Relaxed point defects in ZnSbScZr5 (Immm)

Each is one defect in a periodic cell, named by the atoms that it adds and removes. Nearby atoms may have rearranged, and its site needn't be the most stable one. Unless it was free, the lattice is the bulk crystal's, which may come from another functional.

One Sc vacancy (Sb6Sc5Zn6Zr30), relaxed in r2SCAN:
47
Lattice="6.1916 0 -8.8213 6.1916 0 8.8213 -3.0958 -9.3355 -4.4107" pbc="T T T"
Zr 4.634 -7.743 -10.935
Zr 4.634 -4.704 -10.935
Zr 1.557 -7.743 -6.707
Zr 4.636 -7.743 -6.709
Zr 4.636 -4.704 -6.709
Zr 7.725 -7.773 -6.624
Zr 7.725 -4.675 -6.624
Zr 4.644 -1.556 -6.616
Sc 0 -9.312 -4.411
Zn 3.096 -9.302 -4.438
Sc 6.192 -9.312 -4.411
Zn 9.287 -9.302 -4.383
Sb 0 -6.224 -4.411
Zr 3.096 -6.224 -4.443
Sb 6.192 -6.224 -4.411
Zr 9.288 -6.224 -4.379
Zn 3.096 -3.146 -4.438
Sc 6.192 -3.136 -4.411
Zn 9.287 -3.146 -4.383
Zr 3.086 -0.034 -4.413
Sb 6.192 -0.019 -4.411
Zr 1.532 -7.774 -2.197
Zr 4.658 -7.773 -2.197
Zr 1.532 -4.674 -2.197
Zr 4.658 -4.675 -2.197
Zr 1.548 -1.556 -2.205
Zr 7.74 -1.556 -2.205
Zr 4.641 -1.545 -2.207
Zr 7.747 -7.743 -2.112
Zr 7.747 -4.704 -2.112
Zn 0.054 -6.224 0
Sc 3.096 -6.224 0
Zn 6.137 -6.224 0
Zr 0.01 -3.078 0.003
Sb 3.096 -3.103 0
Zr 6.182 -3.078 -0.003
Sb 9.287 -3.093 0
Zr 7.749 -4.704 2.114
Zr 4.66 -7.774 2.197
Zr 4.66 -4.674 2.197
Zr 4.644 -1.556 2.205
Zr 7.737 -1.567 2.204
Zr 1.55 -1.545 2.207
Sc 6.192 -3.136 4.411
Zr 3.106 -0.034 4.413
Sb 6.192 -0.009 4.411
Zr 4.646 -1.567 6.618

One Zr vacancy (Sb6Sc6Zn6Zr29), relaxed in r2SCAN:
47
Lattice="6.1916 0 -8.8213 6.1916 0 8.8213 -3.0958 -9.3355 -4.4107" pbc="T T T"
Zr 6.123 -9.232 -8.866
Sc 3.205 -6.305 -8.884
Zr 1.548 -7.78 -6.616
Zr 1.59 -4.695 -6.635
Zr 4.682 -4.726 -6.637
Zr 4.597 -1.621 -6.592
Zr 7.661 -1.459 -6.644
Zr 4.623 -7.815 -6.538
Zn 3.04 -9.327 -4.374
Sb 0.022 -6.202 -4.43
Zr 3.115 -6.217 -4.385
Sb 6.232 -6.24 -4.392
Zn 3.096 -3.112 -4.411
Sc 6.183 -3.117 -4.399
Sb 6.169 -0.022 -4.391
Sc -0.109 -9.255 -4.348
Zr 10.772 -1.603 -2.279
Zr 4.644 -7.78 -2.205
Zr 7.798 -7.833 -2.235
Zr 1.489 -7.727 -2.176
Zr -1.47 -4.765 -2.177
Zr 4.677 -4.659 -2.178
Zr 7.802 -4.681 -2.231
Zr 1.594 -4.603 -2.229
Zr 7.71 -1.555 -2.175
Zr 1.51 -1.498 -2.185
Zr 4.602 -1.528 -2.186
Zn 12.317 -0.038 -0.063
Sb 3.055 -9.319 -0.019
Sc 3.075 -6.202 -0.022
Zn 6.247 -6.233 -0.037
Sb 9.303 -3.156 -0.019
Zr 0 -3.112 0
Sb 3.08 -3.068 0.019
Zr 6.192 -3.112 0
Sc 9.308 -0.022 0.022
Zn 0.067 -6.185 0.063
Zr 4.664 -7.744 2.128
Zr 1.548 -7.78 2.205
Zr 4.673 -4.669 2.175
Zr 7.706 -1.565 2.178
Zr 4.582 -1.543 2.231
Zr 1.611 -4.62 2.279
Zn 3.096 -3.112 4.411
Sc 6.2 -3.107 4.399
Zr 9.268 -0.007 4.385
Zr 3.164 -6.327 4.455

One Zn vacancy (Sb6Sc6Zn5Zr30), relaxed in r2SCAN:
47
Lattice="6.1916 0 -8.8213 6.1916 0 8.8213 -3.0958 -9.3355 -4.4107" pbc="T T T"
Sc 3.098 -6.213 -8.818
Zr 1.552 -7.778 -6.625
Zr 4.64 -7.78 -6.622
Zr 1.548 -4.668 -6.616
Zr 4.64 -4.664 -6.601
Zr 4.62 -1.577 -6.577
Sb -0.015 -6.242 -4.413
Zr 3.096 -6.229 -4.411
Sb 6.206 -6.242 -4.408
Zn 3.096 -3.105 -4.411
Sc 6.194 -3.123 -4.407
Zr 3.096 0 -4.411
Sb 6.193 0 -4.428
Zr -1.524 -7.761 -2.169
Zr 1.551 -7.78 -2.199
Zr 4.64 -7.778 -2.196
Zr 7.716 -7.759 -2.166
Zr -1.548 -4.668 -2.205
Zr 1.552 -4.664 -2.22
Zr 4.644 -4.668 -2.205
Zr 7.736 -4.672 -2.19
Zr 1.571 -1.577 -2.245
Zr 4.647 -1.557 -2.215
Zr 7.736 -1.555 -2.211
Zn 0 -6.222 0
Sc 3.093 -6.213 -0.004
Zn 6.192 -6.231 0
Zr 0 -3.143 0
Sb 3.081 -3.094 -0.002
Zr 6.192 -3.107 0
Sb 9.302 -3.094 0.002
Sc 3.137 0 -0.003
Zn 6.192 0 0
Sc 9.246 0 0.003
Zr 1.524 -7.761 2.169
Zr 4.667 -7.759 2.166
Zr 1.548 -4.668 2.205
Zr 4.647 -4.672 2.19
Zr 1.572 -1.575 2.241
Zr 4.647 -1.555 2.211
Zr 7.736 -1.557 2.215
Zr 3.096 -6.193 4.411
Zn 3.096 -3.114 4.411
Sc 6.189 -3.123 4.407
Zr 3.096 0 4.411
Sb 6.191 0 4.428
Zr 4.62 -1.575 6.58

One Sb vacancy (Sb5Sc6Zn6Zr30), relaxed in r2SCAN:
47
Lattice="6.1916 0 -8.8213 6.1916 0 8.8213 -3.0958 -9.3355 -4.4107" pbc="T T T"
Zr 4.647 -7.782 -11.02
Zr 4.647 -4.665 -11.02
Sb 3.096 -9.334 -8.821
Sc 3.096 -6.224 -8.821
Zr 6.19 -3.108 -8.819
Zr 1.545 -7.782 -6.623
Zr 4.637 -7.779 -6.608
Zr 4.637 -4.669 -6.608
Zr 4.644 -1.556 -6.616
Zr 7.74 -1.561 -6.6
Zn -3.063 -9.318 -4.41
Zn 3.063 -9.318 -4.411
Zr 3.071 -6.224 -4.414
Sb 6.192 -6.224 -4.411
Zn 3.063 -3.129 -4.411
Sc 6.192 -3.104 -4.411
Zr 3.098 -0.004 -4.413
Zr 9.285 -0.004 -4.409
Zr 1.541 -7.782 -2.201
Zr 4.637 -7.778 -2.216
Zr 7.746 -7.779 -2.213
Zr 1.541 -4.666 -2.201
Zr 4.637 -4.669 -2.216
Zr 7.746 -4.669 -2.213
Zr 1.548 -1.556 -2.205
Zr 4.644 -1.561 -2.221
Zr 7.74 -1.556 -2.205
Zr 10.835 -1.551 -2.19
Zn 0.002 -6.224 -0.022
Sc 3.096 -6.224 0
Zn 6.19 -6.224 0.022
Sb 3.096 -3.112 0
Zr 6.194 -3.108 -0.002
Sb 9.287 -3.114 0
Sc 3.096 -0.004 0
Sc 9.287 -0.007 0
Zr 1.555 -7.778 2.216
Zr 4.65 -7.782 2.201
Zr 1.555 -4.669 2.216
Zr 4.65 -4.666 2.201
Zr 7.736 -4.665 2.198
Zr 4.644 -1.556 2.205
Zr 7.739 -1.551 2.19
Zr 3.12 -6.224 4.414
Zn 3.129 -3.129 4.411
Sc 6.192 -3.108 4.411
Sb 6.192 0 4.411
